Relaxed point defects in AlGaN2 (I-42d)

Each is one defect in a periodic cell, named by the atoms that it adds and removes. Nearby atoms may have rearranged, and its site needn't be the most stable one. Unless it was free, the lattice is the bulk crystal's, which may come from another functional.

One interstitial Na atom (Al20Ga20N40Na, charge +1), relaxed in r2SCAN:
81
Lattice="-8.8634 4.4317 0 -4.4317 -8.8634 0 4.4317 0 8.8714" pbc="T T T"
Al -4.449 -8.721 0.014
Ga -6.683 -6.639 0.015
Al -4.459 -4.468 0.002
Al -8.856 -4.413 0.008
Ga -11.089 -2.224 0.002
Ga -6.628 -2.241 0.01
Ga -2.387 -2.238 0.008
Al -8.863 -0.156 0.011
Al -4.439 -0.007 0.014
Ga -6.495 2.22 0.014
N -3.38 -7.73 1.139
N -5.502 -5.556 1.122
N -9.887 -5.516 1.144
N -3.426 -3.367 1.135
N -7.81 -3.322 1.12
N -9.932 -1.146 1.137
N -5.474 -1.125 1.118
N -3.407 1.11 1.122
N -1.1 -1.071 1.163
N -7.786 1.056 1.165
Al -4.445 -6.639 2.242
Ga -2.227 -4.45 2.233
Ga -11.088 -4.426 2.236
Ga -6.655 -4.438 2.23
Al -8.865 -2.237 2.24
Al -4.451 -2.236 2.241
Ga -6.627 -0.035 2.254
Ga -2.254 0.019 2.257
Al -4.428 2.215 2.251
Al -0.014 -2.224 2.352
N -7.759 -5.599 3.348
N -3.332 -5.603 3.339
N -9.982 -3.268 3.338
N -5.553 -3.28 3.341
N -7.764 -1.183 3.34
N -3.34 -1.185 3.336
N -5.541 1.161 3.347
N -1.113 1.169 3.339
N -1.136 -3.29 3.359
N -7.756 3.278 3.357
Al -2.226 -6.652 4.441
Al -6.636 -6.642 4.436
Ga -0.013 -4.458 4.447
Ga -8.866 -4.417 4.432
Ga -4.434 -4.438 4.441
Al -6.656 -2.23 4.439
Ga -4.444 -0.029 4.436
Al -6.662 2.203 4.44
Al -2.238 -2.226 4.452
Ga -0.014 0.01 4.455
N -3.272 -7.757 5.55
N -5.598 -5.54 5.549
N -1.183 -5.548 5.549
N -7.709 -3.321 5.548
N -5.606 -1.129 5.544
N -1.178 -1.115 5.542
N -7.713 1.095 5.54
N -3.248 1.08 5.52
N -5.625 3.34 5.523
N -3.274 -3.336 5.552
Ga -4.435 2.211 6.478
Ga -0.02 -6.651 6.644
Ga -4.424 -6.64 6.645
Al -6.627 -4.406 6.637
Ga -4.433 -2.232 6.645
Ga -0.025 -2.234 6.638
Al -6.686 -0.044 6.633
Al -2.226 -4.442 6.657
Al -2.214 -0.014 6.657
Al 2.198 0 6.656
N 1.071 -1.049 7.748
N -5.585 0.98 7.73
N -3.294 3.435 7.737
N -1.146 -7.793 7.759
N -3.34 -5.476 7.771
N 1.086 -5.506 7.768
N -5.537 -3.374 7.772
N -1.109 -3.402 7.764
N -3.304 -1.086 7.756
N -1.089 1.034 7.751
Na -4.443 2.209 8.822

One interstitial Na atom (Al20Ga20N40Na, charge -1), loosely relaxed in r2SCAN:
81
Lattice="-8.8634 4.4317 0 -4.4317 -8.8634 0 4.4317 0 8.8714" pbc="T T T"
Ga -6.671 -6.659 0.017
Al -8.858 -4.437 0.007
Ga -6.647 -2.259 0.012
Al -4.425 0.015 0.028
Ga -6.618 2.228 0.02
Na -9.303 2.303 0.006
Al -4.404 -8.673 0.108
N -5.483 -5.555 1.103
N -9.913 -5.527 1.137
N -7.825 -3.344 1.129
N -9.889 -1.108 1.123
N -5.487 -1.117 1.117
N -7.845 1.127 1.141
N -3.397 1.123 1.149
N -3.296 -7.655 1.167
N -3.439 -3.391 1.207
N -0.86 -0.82 1.405
Ga -6.639 -4.445 2.216
Ga -2.208 -4.418 2.232
Al -8.862 -2.237 2.227
Al -4.427 -2.222 2.241
Ga -6.656 -0.003 2.234
Al -4.43 2.22 2.242
Al -4.419 -6.615 2.253
Ga -11.074 -4.408 2.251
Ga -2.216 0.055 2.291
Al 0.024 -2.129 2.386
N -7.756 -5.597 3.342
N -5.557 -3.279 3.331
N -1.115 -3.261 3.346
N -7.756 -1.197 3.314
N -3.331 -1.166 3.345
N -5.529 1.16 3.332
N -3.309 -5.587 3.356
N -9.961 -3.257 3.353
N -1.075 1.235 3.398
N -7.68 3.31 3.417
Al -6.629 -6.624 4.45
Al -2.222 -6.65 4.445
Ga -8.863 -4.433 4.438
Ga -4.442 -4.434 4.435
Al -6.659 -2.24 4.429
Al -2.225 -2.221 4.445
Ga -8.882 -0.034 4.396
Ga -4.446 -0.03 4.44
Al -6.625 2.2 4.449
Ga 0.006 0.016 4.476
N -7.706 1.056 5.412
N -1.175 -5.551 5.545
N -7.702 -3.343 5.54
N -3.282 -3.335 5.532
N -5.626 -1.138 5.532
N -3.216 1.068 5.502
N -3.251 -7.743 5.564
N -5.609 -5.526 5.58
N -1.148 -1.143 5.556
N -5.585 3.315 5.562
Ga -4.374 2.172 6.529
Al -2.27 -4.467 6.643
Ga -8.88 -2.253 6.64
Ga -4.437 -2.228 6.637
Al -6.744 -0.029 6.633
Ga -4.442 -6.667 6.666
Al -6.656 -4.417 6.678
Ga 0.014 -2.34 6.661
Al -2.194 -0.035 6.659
Al 2.225 0.011 6.68
N -5.429 0.875 7.608
N -7.772 -1.166 7.748
N -1.111 -7.799 7.785
N -3.354 -5.511 7.774
N -5.523 -3.388 7.772
N -1.233 -3.443 7.763
N -3.286 -1.105 7.752
N 1.079 -0.931 7.751
N -1.133 1.047 7.782
N -3.349 3.419 7.797
Ga 1.638 -2.702 8.37
Al -0.005 -4.455 8.807
Ga -6.61 -2.202 8.869
Al -4.384 -0.108 8.85

One interstitial Na atom (Al20Ga20N40Na, atomic moments summing to 0.6 μB), loosely relaxed in r2SCAN:
81
Lattice="-8.8634 4.4317 0 -4.4317 -8.8634 0 4.4317 0 8.8714" pbc="T T T"
N -3.378 -7.754 1.116
N -9.904 -5.53 1.111
N -5.479 -5.549 1.109
N -7.804 -3.326 1.104
N -3.388 -3.332 1.107
Na -1.174 -3.323 1.11
N -9.894 -1.114 1.11
N -5.475 -1.11 1.1
N -1.045 -1.103 1.109
N -7.804 1.112 1.113
N -3.397 1.109 1.1
Al -4.477 -6.692 2.214
Ga -11.036 -4.392 2.217
Ga -6.647 -4.441 2.218
Al -8.837 -2.214 2.222
Al -4.438 -2.224 2.217
Ga -6.635 -0.004 2.228
Ga -2.242 -0.011 2.216
Al -4.431 2.22 2.22
Al -8.73 2.335 2.332
Ga -2.362 -4.605 2.389
N -7.758 -5.6 3.326
N -5.544 -3.273 3.327
N -1.09 -3.265 3.33
N -9.95 -3.242 3.338
N -7.738 -1.169 3.329
N -3.34 -1.179 3.322
N -1.14 1.149 3.328
N -5.536 1.175 3.332
N -3.424 -5.71 3.419
N -7.673 3.337 3.394
Ga -8.847 -4.429 4.441
Al -6.645 -2.218 4.436
Al -2.227 -2.221 4.416
Ga -8.845 -0.01 4.438
Ga -4.432 -0.007 4.434
Al -2.231 2.214 4.434
Al -2.206 -6.675 4.47
Ga -4.482 -4.441 4.467
Ga -0.002 0.035 4.451
Al -6.607 2.223 4.469
N -1.161 -5.544 5.542
N -3.26 -3.35 5.523
N -7.689 -3.321 5.549
N -5.594 -1.115 5.544
N -1.172 -1.107 5.502
N -7.681 1.113 5.548
N -3.269 1.104 5.541
N -3.276 -7.737 5.559
N -5.631 -5.547 5.56
N -5.581 3.338 5.568
Al -2.214 -4.446 6.646
Ga -4.429 -2.249 6.62
Ga -0.039 -2.225 6.603
Al -2.195 0.001 6.615
Al 2.22 0.04 6.628
Ga -4.445 -6.632 6.662
Al -6.658 -4.429 6.663
Ga -8.853 -2.215 6.656
Al -6.641 -0.011 6.654
Ga -4.413 2.221 6.661
N -1.09 -3.406 7.746
N -3.246 -1.12 7.691
N 1.004 -0.948 7.662
N -1.112 -7.811 7.765
N -3.325 -5.476 7.76
N 1.118 -5.487 7.761
N -5.532 -3.388 7.758
N -5.524 1.041 7.76
N -1.142 1.069 7.753
N -3.328 3.398 7.771
Ga 2.06 -2.057 8.695
Al -4.293 -0.116 8.761
Al 0.001 -8.854 8.87
Ga -2.225 -6.646 8.867
Al -4.424 -4.429 8.867
Al 0.008 -4.45 8.866
Ga -2.176 -2.255 8.868
Ga -6.639 -2.219 8.866
Al -0.049 0.042 8.866
Ga -2.22 2.242 8.87
